Relaxed structures from a DFT study of interstitial C near the interface of SiO2 on the polar faces of 4H-SiC

They can include metastable forms and reference structures, such as a clean host or a free molecule. Learned potentials proposed many of the starting structures, and made any amorphous part.

A periodic cell (C92H8O63Si120, charge -1, net moment 1 μB), relaxed in r2SCAN:
283
Lattice="11.0972 0 0 -0.4268 11.089 0 -0.8096 0.6209 25.9901" pbc="T T T"
C 4.053 4.58 0.515
C 3.163 7.6 0.618
C 8.332 8.978 0.588
C 7.976 1.012 0.746
C 4.941 1.606 0.682
C 0.933 5.295 0.738
C 9.208 5.982 0.725
C 6.13 6.81 0.727
C 5.323 9.777 0.75
C 10.875 0.148 0.8
C 1.89 2.371 0.784
C 7.035 3.864 0.824
C 0.191 8.273 0.803
C 2.322 10.545 0.765
C 10.001 3.048 0.894
Si 2.732 5.822 1.136
Si 7.892 7.269 1.228
Si 7.083 10.261 1.186
Si 3.629 2.866 1.255
Si 5.725 5.093 1.314
Si 4.879 8.051 1.323
Si 1.895 8.799 1.337
Si 9.987 9.5 1.327
Si 1.47 0.654 1.402
Si 6.609 2.141 1.371
Si 0.604 3.57 1.405
Si 8.738 4.316 1.443
Si -0.25 6.569 1.436
Si 4.051 11.004 1.355
Si 9.639 1.35 1.532
C 2.743 5.819 3.114
C 3.625 2.874 3.182
C 5.723 5.084 3.214
C 7.885 7.293 3.175
C 4.875 8.052 3.212
C 1.908 8.786 3.231
C 10.004 9.509 3.238
C 7.049 10.279 3.152
C 4.044 11.006 3.24
C 1.481 0.654 3.281
C 6.601 2.126 3.257
C 0.625 3.596 3.287
C 8.729 4.34 3.304
C -0.235 6.561 3.292
C 9.602 1.369 3.364
Si 6.187 0.393 3.844
Si 2.345 4.107 3.826
Si 7.437 5.589 3.849
Si 4.443 6.321 3.813
Si 1.49 7.053 3.837
Si 6.605 8.543 3.794
Si 3.197 1.154 3.862
Si 0.215 1.879 3.931
Si 8.301 2.614 3.908
Si 5.314 3.362 3.853
Si 10.444 4.832 3.901
Si 9.571 7.794 3.865
Si 3.61 9.283 3.859
Si 0.617 10.007 3.871
Si 8.729 10.725 3.886
C 6.178 0.395 5.749
C 2.349 4.11 5.743
C 7.441 5.588 5.749
C 4.452 6.327 5.726
C 1.493 7.057 5.743
C 6.595 8.546 5.717
C 3.193 1.155 5.768
C 0.206 1.883 5.807
C 8.299 2.617 5.788
C 5.317 3.363 5.756
C 10.446 4.837 5.781
C 9.582 7.795 5.762
C 3.609 9.287 5.76
C 0.623 10.013 5.774
C 8.726 10.736 5.777
Si 1.486 0.652 6.402
Si 9.582 1.378 6.386
Si 6.589 2.118 6.378
Si 3.618 2.877 6.389
Si 0.643 3.616 6.384
Si 8.727 4.351 6.373
Si 5.731 5.099 6.358
Si 2.763 5.831 6.379
Si -0.218 6.569 6.365
Si 7.866 7.316 6.356
Si 4.89 8.051 6.358
Si 1.909 8.782 6.382
Si 10.011 9.516 6.392
Si 7.02 10.256 6.385
Si 4.045 11.008 6.386
C 5.729 5.103 8.247
C -0.211 6.575 8.248
C 7.865 7.324 8.239
C 1.483 0.659 8.296
C 9.58 1.38 8.263
C 6.583 2.115 8.265
C 3.616 2.876 8.291
C 0.647 3.62 8.265
C 8.732 4.35 8.255
C 2.761 5.834 8.282
C 4.892 8.054 8.262
C 1.91 8.787 8.279
C 10.015 9.525 8.283
C 7.018 10.267 8.285
C 4.04 11.01 8.288
Si 6.994 3.849 8.839
Si 9.165 6.108 8.829
Si 7.877 0.906 8.915
Si 4.886 1.642 8.94
Si 1.913 2.393 8.925
Si 10.04 3.098 8.852
Si 4.036 4.601 8.917
Si 1.054 5.341 8.911
Si 6.168 6.823 8.888
Si 3.193 7.558 8.914
Si 0.201 8.293 8.902
Si 8.3 9.037 8.903
Si 5.314 9.773 8.919
Si 2.336 10.513 8.914
Si -0.661 11.256 8.908
C 10.052 3.09 10.716
C 6.986 3.843 10.694
C 9.165 6.116 10.682
C 7.88 0.916 10.829
C 1.91 2.406 10.832
C 4.04 4.607 10.827
C 1.053 5.341 10.824
C 6.17 6.825 10.79
C 3.196 7.564 10.825
C 0.197 8.291 10.797
C 8.3 9.04 10.803
C 5.314 9.778 10.827
C 2.332 10.518 10.804
C -0.666 11.268 10.802
C 4.882 1.646 10.872
Si 8.734 4.35 11.109
Si 1.475 0.67 11.407
Si 5.774 5.089 11.395
Si -0.255 6.559 11.405
Si 7.885 7.295 11.396
Si 1.901 8.795 11.423
Si 10.017 9.538 11.403
Si 7.024 10.274 11.445
Si 9.588 1.42 11.454
Si 6.608 2.159 11.455
Si 3.603 2.9 11.5
Si 0.606 3.62 11.457
Si 2.766 5.841 11.458
Si 4.905 8.056 11.466
Si 4.027 10.992 11.479
C 8.74 4.338 12.834
C 1.48 0.677 13.261
C 5.817 5.08 13.277
C -0.283 6.534 13.312
C 7.903 7.27 13.297
C 1.882 8.796 13.3
C 10.02 9.556 13.276
C 7.025 10.276 13.335
C 9.586 1.45 13.435
C 6.622 2.175 13.392
C 0.567 3.628 13.409
C 2.784 5.859 13.367
C 4.922 8.053 13.411
C 4.025 10.978 13.4
C 3.585 2.925 13.463
Si 7.638 5.437 13.81
Si 3.17 1.15 13.948
Si 8.358 2.877 13.891
Si 10.197 4.792 13.861
Si 4.554 6.299 13.929
Si 1.424 7.074 13.907
Si 9.597 7.815 13.866
Si 0.622 10.048 13.889
Si 8.732 10.775 13.941
Si 6.173 0.424 13.971
Si 0.228 1.877 13.983
Si 5.35 3.413 13.969
Si 6.663 8.526 13.974
Si 3.561 9.216 14.039
Si 2.244 4.198 14.052
C 8.722 4.404 15.16
H 1.267 7.152 15.355
O 9.535 7.95 15.499
O 0.677 10.23 15.534
O 6.071 0.417 15.587
O 2.972 1.042 15.576
O 0.438 1.681 15.641
O 5.513 3.631 15.601
O 4.781 6.167 15.56
O 6.984 8.567 15.609
O 8.734 10.52 15.574
O 1.976 4.494 15.669
O 3.34 8.939 15.657
Si 1.544 0.572 16.201
H 8.703 4.444 16.246
Si 8.481 9.011 16.151
Si 5.173 4.917 16.529
Si 6.206 0.763 17.147
H 10.391 1.804 17.063
Si 2.383 5.138 17.114
O 2.445 6.756 17.114
Si 3.088 8.253 17.124
O 7.444 1.784 17.318
O 3.863 4.561 17.405
O 4.865 1.512 17.682
O 6.251 5.302 17.662
O 8.734 8.971 17.719
O 1.691 0.473 17.791
O 4.55 8.183 17.802
O 10.018 1.582 17.926
O 6.034 10.434 17.901
O 2.091 9.136 18.046
O 1.484 4.592 18.343
Si 8.602 2.175 18.381
O 8.68 3.803 18.494
O 8.916 6.505 18.722
Si 5.557 9.088 18.679
Si 1.459 10.37 18.893
Si 8.395 8.022 18.984
Si 4.522 2.232 19.1
O 6.783 8.129 19.118
O 2.954 2.592 19.247
Si 5.848 5.055 19.258
O 5.442 3.503 19.405
Si 8.665 5.089 19.486
O -0.009 10.121 19.492
Si 1.85 3.687 19.663
H 4.8 5.958 19.721
O 8.188 1.475 19.776
O 4.784 9.55 20.004
O 7.191 5.239 20.14
O 2.446 10.704 20.146
O 4.959 1.151 20.2
O 0.485 2.991 20.195
O 9.119 8.611 20.29
O 9.761 4.852 20.632
Si 3.997 10.795 20.653
Si -0.946 9.766 20.766
O 2.432 4.592 20.899
Si 8.645 1.167 21.298
Si -0.554 3.602 21.306
O 9.26 11.003 21.305
O 1.193 6.712 21.707
O 9.493 2.476 21.775
O 0.086 9.187 21.88
O 7.28 0.938 22.152
Si 1.647 5.224 22.187
O 4.389 10.765 22.207
O 0.37 4.247 22.479
Si 0.342 7.765 22.6
O 9.993 7.042 22.784
Si 5.636 11.396 23.064
O 2.494 5.381 23.554
C 9.091 7.371 23.759
O 8.907 8.693 23.909
O 1.147 7.898 24
O 6.216 10.237 23.975
O 5.322 1.347 24.057
O 4.202 3.608 24.223
O 5.015 5.928 24.327
O 3.914 8.16 24.267
O 2.315 10.098 24.329
O 2.674 1.558 24.378
O 9.875 2.346 24.431
O 8.46 4.668 24.412
O 6.686 7.99 24.426
O 8.476 10.94 24.375
O -0.032 11.382 24.352
Si 3.673 5.063 24.624
Si 7.565 9.504 24.611
Si 4.137 2.125 24.799
Si 2.426 8.546 24.76
Si 10.049 0.786 24.92
Si 5.266 7.443 24.853
Si 1.474 11.331 24.909
Si 9.076 6.09 25.03
Si 8.742 3.247 25.159
O -0.375 5.78 25.346
O 7.467 2.17 25.37
H 4.472 10.391 25.644
H 0.994 3.006 25.679
H 6.269 4.486 25.721
H -0.643 8.843 25.697

A periodic cell (C92H8O63Si120, charge -2), relaxed in r2SCAN:
283
Lattice="11.0972 0 0 -0.4268 11.089 0 -0.8096 0.6209 25.9901" pbc="T T T"
C 4.09 4.625 0.505
C 4.966 1.633 0.642
C 9.298 6.001 0.585
C 3.215 7.629 0.64
C 6.202 6.845 0.705
C 8.321 9.029 0.685
C 10.878 0.123 0.756
C 7.987 1.038 0.757
C 1.923 2.384 0.764
C 10.051 3.038 0.824
C 7.074 3.89 0.777
C 1.014 5.298 0.776
C 0.224 8.292 0.802
C 5.338 9.81 0.784
C 2.343 10.563 0.75
Si 3.663 2.892 1.248
Si 2.796 5.851 1.177
Si 7.957 7.269 1.249
Si 5.766 5.113 1.308
Si 4.921 8.076 1.349
Si 1.932 8.822 1.346
Si 7.069 10.312 1.282
Si 1.488 0.665 1.386
Si 6.621 2.179 1.359
Si 0.643 3.567 1.414
Si 8.791 4.332 1.363
Si -0.205 6.582 1.422
Si 10.022 9.503 1.375
Si 4.062 11.041 1.359
Si 9.667 1.359 1.514
C 2.781 5.829 3.125
C 6.618 2.139 3.238
C 3.644 2.887 3.172
C 8.766 4.352 3.244
C 5.754 5.098 3.199
C 7.926 7.289 3.17
C 4.908 8.06 3.217
C 1.933 8.792 3.231
C 7.065 10.292 3.189
C 4.062 11.027 3.237
C 1.496 0.654 3.263
C 9.627 1.378 3.341
C 0.647 3.594 3.278
C -0.208 6.564 3.273
C 10.027 9.519 3.255
Si 5.334 3.372 3.84
Si 2.363 4.112 3.832
Si 7.466 5.585 3.838
Si 4.476 6.327 3.82
Si 1.518 7.05 3.844
Si 6.631 8.539 3.809
Si 6.2 0.409 3.861
Si 3.208 1.165 3.858
Si 0.236 1.88 3.923
Si 8.323 2.621 3.886
Si 10.473 4.833 3.888
Si 9.604 7.792 3.865
Si 3.638 9.292 3.863
Si 0.645 10.013 3.878
Si 8.75 10.74 3.9
C 5.33 3.353 5.746
C 2.362 4.098 5.741
C 7.462 5.571 5.736
C 4.47 6.315 5.727
C 1.507 7.047 5.741
C 6.616 8.532 5.72
C 6.188 0.389 5.754
C 3.203 1.143 5.764
C 0.218 1.87 5.8
C 8.315 2.61 5.768
C 10.458 4.825 5.769
C 9.6 7.782 5.759
C 3.627 9.275 5.758
C 0.64 10.002 5.775
C 8.742 10.73 5.781
Si 1.5 0.644 6.406
Si 9.594 1.373 6.388
Si 6.606 2.113 6.379
Si 3.63 2.866 6.389
Si 0.658 3.606 6.384
Si 8.743 4.339 6.369
Si 5.75 5.088 6.358
Si 2.777 5.82 6.381
Si -0.2 6.555 6.369
Si 7.883 7.301 6.359
Si 4.907 8.04 6.365
Si 1.927 8.771 6.386
Si 10.027 9.506 6.395
Si 7.033 10.25 6.391
Si 4.056 10.997 6.39
C 5.744 5.097 8.247
C 7.879 7.316 8.242
C 1.496 0.654 8.298
C 9.591 1.379 8.266
C 6.597 2.112 8.267
C 3.629 2.872 8.293
C 0.658 3.613 8.267
C 8.745 4.344 8.253
C 2.775 5.828 8.285
C -0.199 6.569 8.251
C 4.904 8.05 8.268
C 1.924 8.781 8.284
C 10.026 9.521 8.284
C 7.029 10.262 8.289
C 4.051 11.006 8.292
Si 7.009 3.845 8.845
Si 9.177 6.099 8.837
Si 7.888 0.903 8.919
Si 4.896 1.638 8.945
Si 1.925 2.387 8.928
Si 10.051 3.097 8.86
Si 4.05 4.597 8.921
Si 1.067 5.334 8.913
Si 6.18 6.818 8.892
Si 3.205 7.552 8.918
Si 0.213 8.29 8.905
Si 8.311 9.032 8.907
Si 5.324 9.77 8.923
Si 2.346 10.509 8.921
Si -0.649 11.252 8.911
C 10.06 3.093 10.725
C 7.001 3.845 10.702
C 9.173 6.111 10.691
C 7.89 0.917 10.838
C 1.921 2.403 10.838
C 4.05 4.604 10.832
C 1.063 5.337 10.829
C 6.18 6.823 10.796
C 3.205 7.562 10.832
C 0.208 8.291 10.796
C 8.306 9.042 10.804
C 5.321 9.778 10.835
C 2.339 10.518 10.814
C -0.655 11.265 10.804
C 4.893 1.64 10.873
Si 8.743 4.349 11.13
Si 1.482 0.669 11.419
Si 5.783 5.081 11.405
Si -0.251 6.556 11.408
Si 7.897 7.293 11.402
Si 1.907 8.792 11.425
Si 10.024 9.534 11.402
Si 7.031 10.273 11.45
Si 9.604 1.421 11.461
Si 6.613 2.163 11.46
Si 3.616 2.892 11.505
Si 0.611 3.611 11.468
Si 2.776 5.835 11.46
Si 4.914 8.051 11.472
Si 4.03 10.992 11.483
C 8.743 4.327 12.859
C 1.482 0.66 13.283
C 5.82 5.067 13.29
C -0.279 6.522 13.31
C 7.906 7.261 13.303
C 1.882 8.78 13.307
C 10.02 9.55 13.277
C 9.591 1.442 13.44
C 6.624 2.167 13.396
C 0.571 3.612 13.425
C 2.785 5.844 13.373
C 4.924 8.042 13.425
C 7.023 10.271 13.351
C 4.022 10.967 13.412
C 3.584 2.904 13.479
Si 7.638 5.431 13.833
Si 9.603 7.804 13.847
Si 8.36 2.859 13.918
Si 10.206 4.784 13.882
Si 4.555 6.284 13.93
Si 1.422 7.057 13.907
Si 0.62 10.029 13.895
Si 8.735 10.773 13.939
Si 6.168 0.424 13.972
Si 3.163 1.132 13.977
Si 0.228 1.861 13.994
Si 5.349 3.398 13.963
Si 6.668 8.514 13.979
Si 3.56 9.205 14.036
Si 2.25 4.179 14.053
C 8.728 4.392 15.183
H 1.264 7.128 15.356
O 9.55 7.937 15.487
O 6.004 0.459 15.591
O 2.948 1.006 15.618
O 5.491 3.602 15.609
O 4.764 6.147 15.571
O 6.998 8.559 15.622
O 0.665 10.19 15.55
O 8.745 10.515 15.579
O 0.417 1.641 15.67
O 2.009 4.456 15.682
O 3.319 8.943 15.665
Si 8.504 9.001 16.133
Si 1.515 0.526 16.232
H 8.709 4.435 16.27
Si 5.174 4.895 16.523
Si 6.165 0.78 17.145
H 10.343 1.71 17.065
Si 2.397 5.12 17.112
O 2.443 6.737 17.119
Si 3.069 8.237 17.112
O 7.379 1.828 17.322
O 3.878 4.556 17.442
O 6.271 5.269 17.651
O 8.791 8.946 17.705
O 4.824 1.463 17.782
O 4.536 8.179 17.782
O 6.065 10.434 17.845
O 1.178 11.476 17.844
O 9.954 1.498 17.927
O 2.078 9.085 18.082
O 1.48 4.596 18.342
Si 8.559 2.135 18.381
O 8.707 3.749 18.564
Si 5.573 9.09 18.601
O 8.938 6.448 18.697
Si 8.4 7.966 18.921
O 6.784 8.092 19.004
Si 1.447 10.299 18.953
Si 4.517 2.242 19.178
Si 5.864 5.04 19.241
O 2.972 2.68 19.377
O 5.494 3.482 19.426
Si 8.68 5.06 19.513
Si 1.816 3.758 19.702
H 4.798 5.926 19.691
O 0.068 9.953 19.717
O 8.104 1.399 19.752
O 4.83 9.592 19.934
O 7.198 5.251 20.137
O 0.469 2.997 20.194
O 2.479 10.676 20.164
O 4.927 1.186 20.322
O 9.062 8.513 20.274
O 9.746 4.84 20.704
Si 4.027 10.777 20.662
O 2.247 4.764 20.931
Si 10.062 9.634 20.863
Si 8.606 1.105 21.255
Si -0.578 3.545 21.323
O 9.198 10.937 21.275
O 9.451 2.415 21.708
O 5.803 7.374 21.756
C 6.433 8.31 21.79
O 0.654 6.583 22.026
O 7.293 0.882 22.183
O -0.348 9.003 22.184
O 4.462 10.644 22.212
Si 1.476 5.215 22.308
O 0.337 4.064 22.571
Si -0.025 7.662 23.027
Si 5.586 11.471 23.063
O 2.461 5.478 23.563
O 9.663 7.128 23.707
O 5.23 1.531 23.849
O 1.124 7.94 24.134
O 4.131 3.698 24.197
O 6.127 10.537 24.246
O 9.754 2.14 24.323
O 8.655 4.65 24.309
O 5.049 6.003 24.295
O 3.971 8.227 24.283
O 2.37 10.125 24.312
O 8.689 10.476 24.31
O -0.003 11.321 24.32
O 2.64 1.595 24.358
O 6.782 8.165 24.384
Si 3.668 5.161 24.624
Si 4.094 2.207 24.761
Si 2.461 8.583 24.798
Si 7.351 9.68 24.84
Si 10.057 0.627 24.887
Si 9.33 6.058 24.919
Si 5.332 7.504 24.852
Si 1.502 11.339 24.905
Si 8.774 3.197 25.102
O 7.458 2.153 25.343
O -0.195 5.72 25.361
H 1.02 3.028 25.66
H 6.278 4.5 25.673
H -0.61 8.883 25.697
H 4.494 10.438 25.683

A periodic cell (C92H8O63Si120, charge -2), relaxed in r2SCAN:
283
Lattice="11.0972 0 0 -0.4268 11.089 0 -0.8096 0.6209 25.9901" pbc="T T T"
C 4.079 4.641 0.521
C 4.963 1.651 0.646
C 9.3 6.015 0.586
C 3.213 7.644 0.642
C 6.202 6.866 0.697
C 8.319 9.041 0.68
C 10.875 0.134 0.76
C 7.987 1.053 0.761
C 1.92 2.398 0.771
C 10.053 3.049 0.838
C 7.073 3.906 0.775
C 1.017 5.314 0.793
C 0.223 8.304 0.806
C 5.335 9.827 0.787
C 2.34 10.58 0.756
Si 2.794 5.869 1.193
Si 7.956 7.283 1.247
Si 3.659 2.906 1.258
Si 5.764 5.132 1.304
Si 4.92 8.092 1.349
Si 1.93 8.837 1.349
Si 7.067 10.325 1.282
Si 1.484 0.679 1.392
Si 6.62 2.194 1.361
Si 0.643 3.581 1.425
Si 8.79 4.344 1.365
Si -0.206 6.597 1.431
Si 10.018 9.513 1.376
Si 4.059 11.058 1.362
Si 9.666 1.369 1.523
C 2.78 5.843 3.135
C 6.616 2.151 3.24
C 3.641 2.898 3.179
C 8.764 4.364 3.246
C 5.753 5.111 3.197
C 7.924 7.301 3.169
C 4.907 8.072 3.219
C 1.931 8.804 3.235
C 7.064 10.303 3.19
C 4.06 11.039 3.24
C 1.494 0.666 3.268
C 9.625 1.388 3.348
C 0.646 3.606 3.287
C -0.21 6.576 3.28
C 10.025 9.529 3.257
Si 5.333 3.385 3.841
Si 2.362 4.124 3.839
Si 7.464 5.596 3.839
Si 4.476 6.339 3.823
Si 6.629 8.55 3.81
Si 6.199 0.42 3.862
Si 3.206 1.176 3.862
Si 0.234 1.89 3.929
Si 8.321 2.632 3.889
Si 10.471 4.844 3.893
Si 1.516 7.063 3.851
Si 9.601 7.803 3.868
Si 3.636 9.303 3.866
Si 0.642 10.024 3.882
Si 8.748 10.75 3.903
C 5.329 3.361 5.747
C 2.361 4.106 5.746
C 7.46 5.58 5.737
C 4.469 6.323 5.73
C 1.505 7.056 5.746
C 6.614 8.54 5.722
C 6.186 0.398 5.755
C 3.201 1.151 5.767
C 0.217 1.879 5.805
C 8.313 2.618 5.771
C 10.456 4.833 5.773
C 9.597 7.79 5.762
C 3.625 9.283 5.76
C 0.638 10.011 5.779
C 8.74 10.737 5.784
Si 1.498 0.651 6.41
Si 9.592 1.38 6.391
Si 6.604 2.121 6.38
Si 3.628 2.874 6.391
Si 0.656 3.614 6.388
Si 8.741 4.347 6.371
Si 5.748 5.096 6.36
Si 2.775 5.829 6.384
Si -0.202 6.563 6.372
Si 7.881 7.309 6.361
Si 4.906 8.048 6.367
Si 1.925 8.779 6.389
Si 10.025 9.514 6.399
Si 7.031 10.257 6.393
Si 4.054 11.005 6.392
C 5.742 5.103 8.249
C 7.877 7.322 8.243
C 1.494 0.659 8.301
C 9.589 1.384 8.268
C 6.595 2.117 8.269
C 3.627 2.877 8.295
C 0.655 3.619 8.269
C 8.742 4.35 8.256
C 2.772 5.834 8.287
C -0.201 6.575 8.254
C 4.902 8.056 8.27
C 1.922 8.787 8.286
C 10.024 9.526 8.287
C 7.028 10.267 8.291
C 4.049 11.011 8.294
Si 7.006 3.85 8.847
Si 9.175 6.104 8.839
Si 7.887 0.907 8.921
Si 4.894 1.642 8.947
Si 1.923 2.392 8.93
Si 10.049 3.102 8.862
Si 4.048 4.602 8.922
Si 1.064 5.339 8.915
Si 6.178 6.823 8.893
Si 3.204 7.558 8.92
Si 0.212 8.296 8.908
Si 8.31 9.037 8.909
Si 5.322 9.775 8.925
Si 2.345 10.514 8.924
Si -0.651 11.256 8.914
C 10.058 3.095 10.727
C 6.998 3.846 10.703
C 9.171 6.113 10.693
C 7.889 0.919 10.839
C 1.918 2.405 10.838
C 4.047 4.606 10.831
C 1.059 5.339 10.83
C 6.178 6.826 10.796
C 3.203 7.565 10.833
C 0.207 8.293 10.8
C 8.305 9.044 10.806
C 5.32 9.78 10.836
C 2.337 10.521 10.818
C -0.657 11.267 10.807
C 4.891 1.642 10.874
Si 8.741 4.351 11.129
Si 1.48 0.671 11.421
Si 5.781 5.083 11.403
Si -0.253 6.559 11.411
Si 7.895 7.295 11.403
Si 1.906 8.795 11.43
Si 10.023 9.536 11.406
Si 9.602 1.423 11.463
Si 6.611 2.163 11.461
Si 3.612 2.893 11.503
Si 0.609 3.613 11.47
Si 2.772 5.837 11.458
Si 4.912 8.054 11.472
Si 7.03 10.275 11.45
Si 4.029 10.993 11.485
C 8.741 4.327 12.858
C 1.48 0.66 13.285
C 5.816 5.066 13.286
C -0.282 6.523 13.314
C 7.904 7.261 13.304
C 1.882 8.78 13.313
C 10.019 9.55 13.282
C 7.023 10.268 13.349
C 9.589 1.443 13.443
C 6.622 2.162 13.398
C 0.567 3.612 13.428
C 2.78 5.843 13.369
C 4.922 8.042 13.423
C 4.022 10.966 13.415
C 3.578 2.903 13.471
Si 7.635 5.43 13.831
Si 8.357 2.86 13.918
Si 5.342 3.394 13.949
Si 10.202 4.784 13.883
Si 4.548 6.284 13.919
Si 1.42 7.056 13.91
Si 9.6 7.805 13.853
Si 0.62 10.029 13.899
Si 8.733 10.772 13.941
Si 6.169 0.417 13.976
Si 3.163 1.132 13.974
Si 0.227 1.86 13.999
Si 6.666 8.513 13.979
Si 3.561 9.202 14.044
Si 2.248 4.179 14.052
C 8.721 4.394 15.18
H 1.267 7.122 15.36
O 9.544 7.939 15.493
O 6.021 0.418 15.598
O 2.954 1.01 15.616
O 5.469 3.586 15.595
O 4.743 6.144 15.56
O 6.992 8.559 15.622
O 0.673 10.189 15.555
O 8.74 10.515 15.58
O 0.422 1.637 15.676
O 2.016 4.452 15.685
O 3.334 8.93 15.675
Si 8.496 9.002 16.138
Si 1.526 0.526 16.235
H 8.701 4.436 16.265
Si 5.16 4.886 16.495
H 10.357 1.627 17.062
Si 2.4 5.112 17.117
O 2.444 6.729 17.128
Si 3.074 8.229 17.124
Si 6.172 0.744 17.152
O 7.383 1.801 17.32
O 3.885 4.556 17.444
O 6.285 5.261 17.589
O 8.774 8.956 17.711
O 4.824 1.433 17.767
O 4.529 8.172 17.825
O 1.2 11.477 17.848
O 9.953 1.404 17.916
O 6.061 10.408 17.881
O 2.068 9.075 18.078
O 1.491 4.575 18.349
Si 8.587 2.111 18.352
O 8.814 3.727 18.459
Si 5.588 9.057 18.649
O 9.008 6.46 18.652
Si 8.415 7.955 18.922
O 6.797 8.046 19.026
Si 1.464 10.295 18.956
Si 4.54 2.216 19.166
Si 5.903 5.008 19.174
O 3.005 2.674 19.392
O 5.524 3.455 19.375
Si 8.763 5.037 19.41
Si 1.841 3.745 19.712
H 4.873 5.903 19.695
O 0.083 9.966 19.725
O 8.113 1.447 19.752
O 7.273 5.192 19.997
O 4.889 9.548 20.012
O 0.507 2.961 20.208
O 2.518 10.65 20.154
O 4.965 1.158 20.302
O 9.066 8.514 20.277
O 9.791 4.815 20.635
Si 4.06 10.756 20.677
O 2.25 4.77 20.934
Si 10.064 9.644 20.858
Si 8.608 1.125 21.251
Si -0.556 3.535 21.309
O 9.184 10.941 21.255
O 9.467 2.42 21.717
O 0.648 6.601 22.016
O 7.296 0.893 22.177
O -0.352 9.023 22.187
O 4.466 10.672 22.238
Si 1.467 5.231 22.303
C 6.727 5.005 22.527
O 7.039 6.087 22.471
O 0.33 4.08 22.563
Si -0.024 7.681 23.024
Si 5.585 11.515 23.075
O 2.432 5.5 23.572
O 9.676 7.143 23.717
O 5.228 1.585 23.843
O 1.126 7.96 24.128
O 4.102 3.729 24.211
O 9.763 2.15 24.329
O 8.703 4.656 24.331
O 4.992 6.044 24.314
O 6.746 8.219 24.331
O 3.963 8.276 24.275
O 2.362 10.15 24.316
O 8.689 10.487 24.306
O 6.133 10.605 24.272
O -0.005 11.332 24.324
O 2.635 1.616 24.364
Si 3.629 5.186 24.643
Si 4.085 2.236 24.765
Si 5.318 7.549 24.839
Si 2.454 8.608 24.799
Si 7.341 9.705 24.834
Si 10.055 0.635 24.891
Si 9.351 6.077 24.932
Si 1.497 11.36 24.911
Si 8.79 3.203 25.117
O 7.467 2.167 25.349
O -0.177 5.743 25.376
H 1.017 3.043 25.668
H 6.275 4.51 25.671
H -0.612 8.892 25.701
H 4.489 10.456 25.685
